Relaxed structures: Hf3Sc on amorphous ZrO2

The learned potential PET-MAD made the oxide and the electrode by melting and quenching. DFT then relaxed the atoms toward forces of 0.1 eV/Å.

A periodic stack of oxide and electrode (Hf40O84Sc13Zr42), relaxed in r2SCAN:
179
Lattice="10.5 0 0 0 10.5 0 0 0 25.5121" pbc="T T T"
Zr 6.309 8.646 0.048
Zr 3.834 0.291 0.095
Zr 7.819 2.042 0.421
Zr 3.455 3.641 0.619
O 0.109 5.447 0.69
O 1.629 2.71 0.82
O 6.725 0.308 1.059
O 7.171 3.974 1.071
O 5.835 6.893 1.102
Zr 9.599 7 1.15
O 4.595 9.15 1.088
O 2.096 10.387 1.072
O 9.581 2.95 1.217
O 4.42 1.815 1.434
O 7.93 8.539 1.408
O 10.232 0.298 1.8
O 2.223 7.59 1.784
O 3.81 5.141 1.941
Zr 4.134 7.391 2.257
Zr 0.653 2.153 2.494
Zr 8.364 10.102 2.506
O 7.793 1.767 2.649
O 8.554 5.913 2.714
O 10.21 8.166 2.764
Zr 1.572 9.193 2.768
Zr 5.695 1.264 3.024
Zr 8.186 3.873 3.007
O 2.534 3.136 3.33
O 3.517 8.856 3.563
O 5.924 3.302 3.717
O 10.046 3.269 3.738
O 6.629 10.063 3.683
O 1.386 0.728 3.826
Zr 4.055 4.596 3.933
O 4.965 6.465 4.005
Zr 9.1 7.258 4.317
O 4.254 0.784 4.464
O 9.025 9.53 4.516
O 0.009 5.825 4.618
O 1.397 8.825 4.908
Zr 2.648 1.977 4.989
O 8.036 4.149 5.126
O 2.754 5.382 5.198
O 7.446 7.57 5.54
O 4.194 3.244 5.631
Zr 3.375 9.575 5.575
Zr 7.297 9.835 5.721
O 7.029 1.359 5.755
Zr 10.084 4.153 5.754
Zr 1.408 6.846 5.812
Zr 6.328 3.221 5.969
Zr 5.45 7.082 6.048
Zr 0.087 10.052 5.999
O 1.492 3.274 6.124
O 9.923 1.498 6.179
O 5.375 9.288 6.23
O 3.451 7.586 6.274
O 1.998 0.538 6.433
O 5.656 5.157 6.551
Sc 3.034 4.413 7.083
O 8.871 9.515 7.373
Sc 8.376 1.362 7.491
Sc 8.442 7.378 7.531
Sc 0.726 2.202 7.702
O 7.361 3.261 7.914
Hf 5.175 9.971 8.297
Hf 3.125 7.654 8.389
Hf 2.357 0.018 8.494
Sc 6.193 4.968 8.549
Hf 0.62 5.948 8.535
Hf 10.494 8.948 8.899
Hf 9.118 3.762 9.127
Hf 3.913 2.222 9.688
Hf 7.746 9.887 9.702
Hf 6.705 2.187 10.04
Sc 5.859 7.56 10.1
Hf 1.333 3.589 10.3
Hf 3.698 5.155 10.383
Hf 8.883 6.517 10.385
Hf 10.117 1.104 10.45
Sc 2.226 8.988 10.973
Hf 5.033 10.313 11.296
Hf 1.055 6.325 11.592
Sc 6.599 4.95 11.799
Hf 9.615 9.062 12.106
Sc 2.231 1.292 12.18
Hf 9.81 3.74 12.291
Hf 7.66 0.903 12.626
Hf 4.013 7.029 12.643
Sc 4.974 2.648 12.915
Hf 2.456 4.344 13.187
Hf 6.778 8.395 13.168
Hf 8.763 6.294 13.459
Hf 10.241 1.077 14.014
Hf 1.748 9.217 14.065
Sc 4.923 10.351 14.425
Hf 7.862 3.477 14.528
Hf 0.874 6.402 14.742
Hf 6.07 5.803 14.966
Hf 2.597 1.901 15.059
Hf 9.269 8.824 15.062
Hf 3.765 7.579 15.525
Hf 7.787 0.752 15.803
Hf 0.167 3.538 16.021
Hf 5.3 2.484 16.157
Hf 2.985 4.819 16.221
Hf 8.875 6.042 16.637
Sc 6.579 8.454 16.767
Hf 1.204 8.134 16.985
Hf 0.282 0.586 17.073
Hf 3.452 10.12 17.091
Hf 8.022 3.114 17.543
Hf 2.648 2.534 17.995
Sc 5.416 5.411 17.999
O 6.273 3.658 18.557
O 9.271 6.383 18.614
O 7.152 8.537 18.712
O 1.334 7.446 18.907
O 3.709 9.214 18.914
Zr 0.631 5.426 19.038
Zr 8.045 10.459 18.952
O 10.269 0.41 19.101
O 8.224 2.124 19.423
Zr 10.338 2.492 19.628
O 1.63 3.447 19.611
O 6.109 0.507 19.735
O 4.117 2.47 19.677
O 4.636 6.127 19.83
Zr 3.085 7.566 20.021
Zr 4.031 0.407 20.088
Zr 8.147 7.362 20.078
Zr 6.368 2.513 20.297
O 9.267 9.017 20.315
Zr 3.493 4.326 20.354
O 9.86 4.379 20.498
O 1.976 5.765 20.714
O 7.358 5.616 20.815
Zr 0.38 10.023 20.99
O 2.308 0.692 21.244
O 1.819 8.603 21.404
O 10.374 1.548 21.524
O 5.249 4.118 21.495
O 6.671 8.057 21.517
O 4.348 9.244 21.455
O 7.814 0.327 21.784
O 5.145 1.415 21.942
O 7.636 2.938 21.889
Zr 5.81 6.279 22.086
O 9.16 6.875 22.104
O 2.753 3.64 22.219
Zr 8.784 4.727 22.198
O 3.766 6.724 22.194
Zr 6.169 9.918 22.351
Zr 2.281 1.81 22.896
Zr 8.92 1.461 23.008
Zr 1.996 5.586 22.987
O 10.202 9.855 22.999
Zr 3.148 8.628 23.068
O 0.131 4.949 23.218
Zr 5.548 3.009 23.277
O 6.883 4.939 23.333
Zr 9.135 8.153 23.608
O 1.913 7.347 23.896
O 7.474 9.201 23.907
O 0.651 1.857 24.031
O 2.324 10.317 24.047
O 8.937 3.318 24.095
O 5.716 7.115 24.066
O 4.879 9.722 24.091
O 6.79 1.775 24.175
O 3.796 2.032 24.327
O 2.267 4.509 24.698
O 4.982 4.241 24.885
O 9.075 0.729 24.98
O 8.314 6.72 25.019
Zr 0.212 3.82 25.097
Zr 0.456 10.451 25.186
Zr 6.562 5.521 25.31
O 10.29 8.536 25.327

A periodic stack of oxide and electrode (Hf40O84Sc13Zr42), relaxed in r2SCAN:
179
Lattice="10.5 0 0 0 10.5 0 0 0 25.495" pbc="T T T"
Zr 8.357 9.32 0.03
Zr 8.168 2.442 0.113
O 4.588 0.011 0.197
O 4.201 3.325 0.179
Zr 2.013 5.753 0.214
Zr 3.512 8.829 0.254
O 0.913 1.009 0.523
Zr 2.327 2.501 0.829
O 4.327 6.758 0.849
O 6.591 4.794 0.939
O 8.724 0.686 0.965
O 6.271 1.889 0.953
O 7.945 7.059 1.156
O 6.676 9.269 1.306
O 2.142 7.567 1.384
Zr 8.713 5.238 1.687
O 2.369 4.398 1.803
O 0.059 6.017 1.756
O 9.573 9.019 1.79
Zr 5.27 3.667 1.902
O 8.827 3.133 1.978
O 3.823 1.647 2.113
Zr 5.513 0.249 2.216
Zr 10.292 0.564 2.24
O 3.989 9.242 2.447
Zr 0.57 7.741 2.747
O 1.289 2.129 2.754
Zr 3.908 7.027 2.97
O 5.96 7.196 3.05
Zr 7.615 8.325 2.981
O 1.251 9.772 3.014
O 4.686 5.026 3.294
O 6.308 2.695 3.591
O 7.694 5.098 3.575
O 6.985 10.153 3.637
Zr 2.724 0.683 3.675
Zr 1.661 4.058 3.757
O 1.982 6.437 3.832
O 9.37 1.206 3.94
Zr 8.393 3.043 3.992
O 9.401 7.706 3.971
O 10.21 4.154 4.162
O 4.753 0.565 4.411
O 3.173 2.776 4.388
Zr 6.217 6.008 4.859
O 4.3 6.907 5.084
O 7.021 7.998 5.151
O 1.397 0.733 5.288
Zr 4.992 2.594 5.254
Zr 6.422 10.067 5.671
O 1.702 4.41 5.872
O 8.91 2.813 6
Zr 9.018 7.767 6.029
Zr 10.002 0.871 6.051
O 5.549 4.417 6.092
Zr 2.494 6.431 6.132
O 8.239 5.856 6.226
O 0.381 6.876 6.249
O 8.499 9.885 6.248
Sc 10.091 4.684 6.301
O 6.517 1.545 6.454
O 2.541 8.544 6.651
Zr 2.68 0.109 6.821
O 3.819 2.086 6.945
O 4.801 9.948 6.891
Hf 2.194 3.299 7.614
Hf 8.092 2.547 7.901
Sc 0.951 8.1 8.022
Sc 4.255 8.299 8.031
Hf 4.991 4.676 8.21
Sc 5.26 1.216 8.313
Hf 7.943 5.7 8.312
Sc 8.64 9.505 8.659
Hf 0.424 1.126 9.047
Hf 2.473 5.786 9.33
Hf 10.11 3.927 9.71
Hf 3.045 0.114 10.13
Hf 5.916 6.921 10.094
Hf 9.818 6.801 10.349
Hf 6.929 4.038 10.434
Hf 6.03 9.755 10.475
Hf 2.782 3.128 10.597
Hf 8.221 1.334 10.711
Hf 0.732 9.124 10.959
Hf 3.27 7.826 11.325
Hf 5.213 1.748 11.647
Hf 8.487 9.078 11.982
Hf 4.566 5.279 12.08
Sc 0.652 1.339 12.18
Sc 1.459 5.224 12.341
Hf 7.702 6.123 12.433
Sc 9.413 3.532 12.96
Hf 5.484 8.517 13.177
Sc 3.179 10.446 13.175
Hf 10.457 7.464 13.523
Hf 7.212 0.645 13.621
Hf 6.498 3.585 13.692
Hf 3.375 3.222 13.849
Hf 2.781 7.517 14.406
Hf 10.03 10.27 14.763
Hf 7.852 7.917 14.872
Hf 5.189 5.831 15.122
Hf 0.98 2.397 15.349
Hf 8.868 5.376 15.308
Hf 5.059 1.247 15.493
Hf 1.47 5.21 15.51
Hf 8.38 2.478 15.908
Hf 2.292 10.162 15.931
Hf 4.93 8.79 16.154
Hf 10.489 7.694 16.463
Hf 7.499 10.179 16.592
Sc 3.35 3.368 17.297
Sc 10.277 0.864 17.735
Sc 7.058 6.911 17.659
Hf 10.231 4.226 17.751
O 8.826 2.595 18.109
Sc 3.416 6.829 18.064
Hf 4.065 0.272 18.32
O 8.261 0.069 18.566
Zr 6.798 1.795 18.621
O 3.326 4.807 18.86
O 4.794 2.553 18.996
O 5.362 6.742 19.01
O 7.92 7.988 19.386
O 0.473 10.442 19.482
O 0.481 3.099 19.598
Zr 5.338 4.584 19.559
O 5.636 0.212 19.733
O 2.09 7.055 19.665
O 9.762 5.317 19.841
Zr 5.851 8.619 19.862
Zr 1.587 5.002 20.032
Zr 8.686 3.448 20.204
Zr 9.145 9.857 20.235
O 3.026 0.483 20.268
O 7.179 5.036 20.656
Zr 2.423 8.888 20.661
Zr 1.205 1.526 20.773
Zr 8.49 6.689 20.93
O 9.439 1.382 21.049
Zr 4.656 1.793 21.069
O 6.852 2.314 21.124
O 2.804 2.967 21.051
O 9.99 8.204 21.137
O 4.59 5.393 21.387
O 4.35 8.578 21.407
O 6.671 7.617 21.673
O 7.671 10.064 21.681
O 1.124 4.755 22.123
O 1.214 10.07 22.085
O 2.189 7.523 22.292
O 8.659 3.758 22.366
Zr 6.287 4.176 22.392
Zr 8.046 1.406 22.646
O 1.024 2.154 22.694
Zr 4.117 6.759 22.683
O 5.147 0.524 22.755
O 9.341 6.431 22.769
O 4.585 3.017 22.902
Zr 6.226 9.196 22.984
Zr 2.576 3.554 23.107
Zr 0.38 7.968 23.095
Zr 10.066 4.69 23.551
O 5.871 5.691 23.745
O 6.859 2.692 23.943
Zr 0.934 0.543 23.996
O 3.115 5.502 24.001
O 9.446 1.741 24.119
O 9.926 9.456 24.145
O 7.226 0.128 24.243
O 4.771 8.125 24.204
O 7.333 8.034 24.319
O 2.824 1.681 24.374
O 0.573 6.486 24.522
Zr 5.054 1.647 24.555
O 2.023 9.264 24.568
O 1.287 3.882 24.885
O 8.957 4.413 25.253
Zr 6.194 6.665 25.431

A periodic stack of oxide and electrode (Hf40O84Sc13Zr42), relaxed in r2SCAN:
179
Lattice="10.5 0 0 0 10.5 0 0 0 25.3983" pbc="T T T"
Zr 3.429 7.054 0.197
Zr 8.765 8.842 0.338
O 2.519 0.362 0.372
Zr 9.701 3.915 0.503
Zr 6.864 5.598 0.452
O 4.706 8.798 0.516
O 0.947 2.569 0.622
O 8.412 2.129 0.686
O 4.893 5.753 0.831
O 1.749 8.041 0.841
O 10.456 10.228 1.016
Zr 6.353 2.256 1.147
O 0.568 5.142 1.099
O 7.117 7.567 1.343
O 2.896 3.965 1.467
O 9.647 7.624 1.696
O 5.198 0.73 1.93
O 8.362 5.106 1.867
O 7.897 9.975 1.853
Zr 1.875 9.729 2.003
Zr 9.321 0.959 2.342
O 6.062 4.001 2.291
O 3.158 6.657 2.347
Zr 5.921 9.163 2.303
Zr 0.868 6.639 2.383
O 9.824 3.083 2.649
Zr 1.483 3.084 2.721
Zr 4.181 4.805 2.767
O 1.086 0.959 2.994
O 7.468 1.872 3.04
O 3.793 9.534 3.073
Zr 8.196 7.048 3.224
O 3.515 2.761 3.491
Zr 7.957 3.811 3.456
O 1.612 4.932 3.546
O 1.501 8.442 3.543
O 5.737 7.742 3.757
Zr 4.452 1.044 4.008
O 10.061 6.566 3.955
Zr 3.449 7.668 4.207
O 9.316 0.456 4.276
O 6.239 10.222 4.329
O 7.413 5.515 4.396
O 3.958 5.628 4.594
O 5.798 2.316 4.99
O 1.014 2.852 5.036
O 8.285 8.01 5.056
Zr 0.798 0.706 5.163
O 2.933 0.548 5.279
Zr 7.602 1.148 5.305
O 8.482 3.253 5.348
Zr 1.998 4.799 5.593
O 1.985 6.944 5.624
Zr 6.389 8.654 5.811
Zr 10.404 7.591 5.864
O 4.198 8.448 5.98
O 10.298 5.312 6.282
O 0.294 9.573 6.33
Zr 8.037 5.411 6.431
Hf 10.116 3.066 6.646
O 3.459 3.791 6.616
O 5.384 0.547 6.787
Zr 5.161 2.697 6.939
O 7.676 9.898 6.891
O 6.788 6.978 7.098
Sc 3.59 10.226 7.072
O 6.486 4.278 7.321
Hf 3.025 7.24 7.507
Sc 9.51 0.235 7.621
Sc 2.552 3.705 8.437
Hf 10.433 5.745 8.514
Sc 5.645 5.945 8.544
Hf 6.469 0.289 8.571
Hf 7.815 3.079 8.639
Hf 8.127 7.885 8.634
Hf 1.069 8.681 9.014
Hf 2.94 0.943 9.783
Hf 0.139 2.497 9.76
Hf 4.195 8.712 9.984
Hf 2.394 6.219 10.243
Sc 5.272 3.067 10.261
Hf 9.18 10.315 10.501
Hf 7.928 5.398 10.634
Hf 9.9 7.49 11.16
Hf 2.571 3.261 11.468
Hf 8.177 2.536 11.61
Hf 7.024 8.213 11.635
Sc 5.71 0.588 11.665
Hf 1.706 9.747 11.815
Sc 4.977 5.956 11.908
Hf 0.033 4.727 12.121
Hf 0.297 1.732 12.845
Hf 2.074 7.075 13.143
Hf 8.225 0.011 13.197
Hf 4.401 9.001 13.202
Hf 5.831 3.268 13.303
Hf 7.615 5.848 13.693
Hf 3.377 1.392 13.786
Hf 3.041 4.208 14.16
Hf 9.736 8.082 14.356
Hf 8.695 3.277 14.549
Hf 1.763 9.755 14.685
Hf 4.512 6.627 14.926
Hf 0.582 5.497 15.032
Hf 6.869 8.457 15.005
Sc 6.184 1.081 15.486
Hf 9.418 0.522 15.568
Hf 0.917 2.664 15.581
Hf 6.231 4.252 16.118
Hf 4.318 9.212 16.439
Hf 3.563 2.606 16.906
Sc 1.06 7.954 16.934
Hf 9.115 5.856 16.989
Sc 2.921 5.666 17.257
Sc 1.234 0.458 17.518
Hf 6.089 6.888 17.609
Sc 8.73 8.884 17.555
Sc 8.862 2.762 17.663
O 7.109 4.645 18.042
O 3.101 4.059 18.494
O 0.289 9.383 18.528
O 4.856 8.655 18.569
O 2.521 1.579 18.72
O 1.928 7.072 18.674
O 9.741 4.382 18.78
Zr 1.239 3.227 19.135
Zr 4.142 0.401 19.208
Zr 5.057 4.497 19.317
O 8.241 1.994 19.468
O 8.269 9.529 19.453
O 4.995 2.347 19.621
O 6.421 6.487 19.726
Zr 9.705 0.515 19.763
Zr 3.642 7.409 19.794
Zr 8.22 5.266 19.933
Zr 0.336 7.818 19.926
Zr 6.571 8.631 19.955
O 2.894 9.653 20.309
O 5.839 0.057 20.378
Zr 6.695 1.843 20.707
O 0.317 2.016 20.705
O 4.019 5.603 20.809
O 6.54 4.112 20.873
O 9.427 6.737 20.949
O 1.63 4.308 21.021
O 10.37 9.445 21.148
O 4.851 8.197 21.337
O 1.979 7.37 21.385
O 8.969 4.361 21.842
O 7.381 8.263 21.856
O 8.295 0.778 21.956
Zr 0.28 3.317 22.205
Zr 2.872 9.156 22.277
Zr 2.648 5.618 22.401
Zr 8.924 9.366 22.553
O 6.368 2.269 22.677
Zr 5.919 4.247 22.919
Zr 9.432 6.095 23.021
O 4.002 4.076 23.078
O 0.657 5.253 23.144
Zr 5.777 8.117 23.201
O 4.5 9.971 23.311
O 1.524 10.124 23.333
O 1.724 2.424 23.511
O 3.626 7.497 23.499
O 6.304 6.165 23.676
O 9.711 7.946 23.82
Zr 7.909 1.679 23.917
O 9.718 2.709 23.986
O 9.286 0.071 24.255
O 7.284 8.899 24.277
O 2.648 5.466 24.592
Zr 0.734 0.891 24.652
O 8.718 5.375 24.745
O 6.722 3.655 24.803
Zr 2.837 3.465 24.919
O 6.478 0.798 25.038
Zr 4.481 0.258 25.146
O 4.433 2.334 25.34
